Relaxed crystal structures

Zr3Rh4 (R-3), relaxed in r2SCAN:
{"group": "R-3", "cell": {"a": 12.175, "c": 5.569}, "sites": [["Zr", "18f", 0.038, 0.2153, 0.2272], ["Rh", "3a", 0, 0, 0], ["Rh", "3b", 0, 0, 0.5], ["Rh", "18f", 0.0432, 0.2523, 0.716]]}

Zr3Rh5 (Cmcm), relaxed in r2SCAN:
{"group": "Cmcm", "cell": {"a": 8.718, "b": 7.007, "c": 8.617}, "sites": [["Zr", "4c", 0, 0.5647, 0.25], ["Zr", "8e", 0.2072, 0, 0], ["Rh", "4c", 0, -0.0118, 0.25], ["Rh", "8f", 0, 0.2887, 0.4737], ["Rh", "8g", 0.2354, 0.2587, 0.25]]}

Zr2Rh (P6222), relaxed in r2SCAN:
{"group": "P6_222", "cell": {"a": 5.491, "c": 13.659}, "sites": [["Zr", "6f", 0.5, 0, 0.1089], ["Zr", "6i", 0.1676, 0.3352, 0], ["Rh", "3b", 0, 0, 0.5], ["Rh", "3d", 0.5, 0, 0.5]]}

Zr2Rh (Fddd), relaxed in r2SCAN:
{"group": "Fddd", "origin": 2, "cell": {"a": 5.253, "b": 9.752, "c": 18.569}, "sites": [["Zr", "16g", 0.125, 0.125, 0.0442], ["Zr", "16f", 0.125, 0.46, 0.125], ["Rh", "16g", 0.125, 0.125, 0.5001]]}

Zr2Rh (C2/m), relaxed in r2SCAN:
{"group": "C2/m", "cell": {"a": 5.527, "b": 27.884, "c": 5.561, "beta": 123.69}, "sites": [["Zr", "4i", 0.3296, 0, 0.659], ["Zr", "4g", 0, 0.0542, 0], ["Zr", "8j", 0.3355, 0.1665, 0.1643], ["Zr", "4h", 0, 0.1128, 0.5], ["Zr", "4h", 0, 0.2204, 0.5], ["Rh", "4g", 0, 0.5824, 0], ["Rh", "4h", 0, 0.5835, 0.5], ["Rh", "4g", 0, 0.25, 0]]}

Zr7Rh3 (P63mc), relaxed in r2SCAN:
{"group": "P6_3mc", "cell": {"a": 9.166, "c": 5.733}, "sites": [["Zr", "2b", "1/3", "2/3", 0.035], ["Zr", "6c", 0.1312, 0.8688, 0.2159], ["Zr", "6c", 0.5379, 0.4621, 0.0117], ["Rh", "6c", 0.8104, 0.1896, 0.2689]]}

Zr3Rh2 (P63mc), relaxed in r2SCAN:
{"group": "P6_3mc", "cell": {"a": 8.619, "c": 5.996}, "sites": [["Rh", "2b", "1/3", "2/3", 0.035], ["Zr", "6c", 0.1258, 0.8742, 0.0807], ["Zr", "6c", 0.532, 0.468, -0.1388], ["Rh", "6c", 0.7895, 0.2105, 0.1669]]}

Zr13Rh7 (P3m1), relaxed in r2SCAN:
{"group": "P3m1", "cell": {"a": 8.82, "c": 5.987}, "sites": [["Rh", "1b", "1/3", "2/3", 0.164], ["Zr", "1c", "2/3", "1/3", 0.5496], ["Zr", "3d", 0.1285, 0.8715, 0.1681], ["Zr", "3d", 0.8721, 0.1279, 0.6993], ["Zr", "3d", 0.5348, 0.4652, -0.0115], ["Zr", "3d", 0.4599, 0.5401, 0.4774], ["Rh", "3d", 0.8099, 0.1901, 0.2702], ["Rh", "3d", 0.2219, 0.7781, 0.7931]]}

Zr11Rh7 (P1), relaxed in r2SCAN:
{"group": "P1", "cell": {"a": 5.51, "b": 5.437, "c": 13.355, "alpha": 91.91, "beta": 81.95, "gamma": 119.23}, "sites": [["Rh", "1a", 0.55, 0.02, 0.095], ["Zr", "1a", 0.3131, -0.1205, 0.8928], ["Zr", "1a", -0.1362, 0.4105, 0.7381], ["Zr", "1a", -0.0852, 0.4718, 0.5095], ["Zr", "1a", 0.457, 0.4865, 0.3934], ["Zr", "1a", 0.5303, 0.5171, 0.1763], ["Zr", "1a", -0.0451, 0.2096, -0.0586], ["Zr", "1a", 0.6174, 0.5353, -0.0327], ["Zr", "1a", 0.5522, 0.7857, 0.622], ["Zr", "1a", 0.2258, 0.1343, 0.6155], ["Zr", "1a", 0.1574, 0.838, 0.2715], ["Zr", "1a", 0.823, 0.1733, 0.2722], ["Rh", "1a", -0.0615, -0.0151, 0.4499], ["Rh", "1a", 0.0654, 0.0237, 0.0971], ["Rh", "1a", -0.1445, -0.1121, 0.7888], ["Rh", "1a", 0.4385, -0.0216, 0.4482], ["Rh", "1a", 0.0664, 0.5367, 0.0951], ["Rh", "1a", 0.3632, 0.3933, 0.7928]]}

Zr2Rh (P6222), relaxed in PBEsol:
{"group": "P6_222", "cell": {"a": 5.397, "c": 13.711}, "sites": [["Zr", "6f", 0.5, 0, 0.1076], ["Zr", "6i", 0.168, 0.336, 0], ["Rh", "3b", 0, 0, 0.5], ["Rh", "3d", 0.5, 0, 0.5]]}
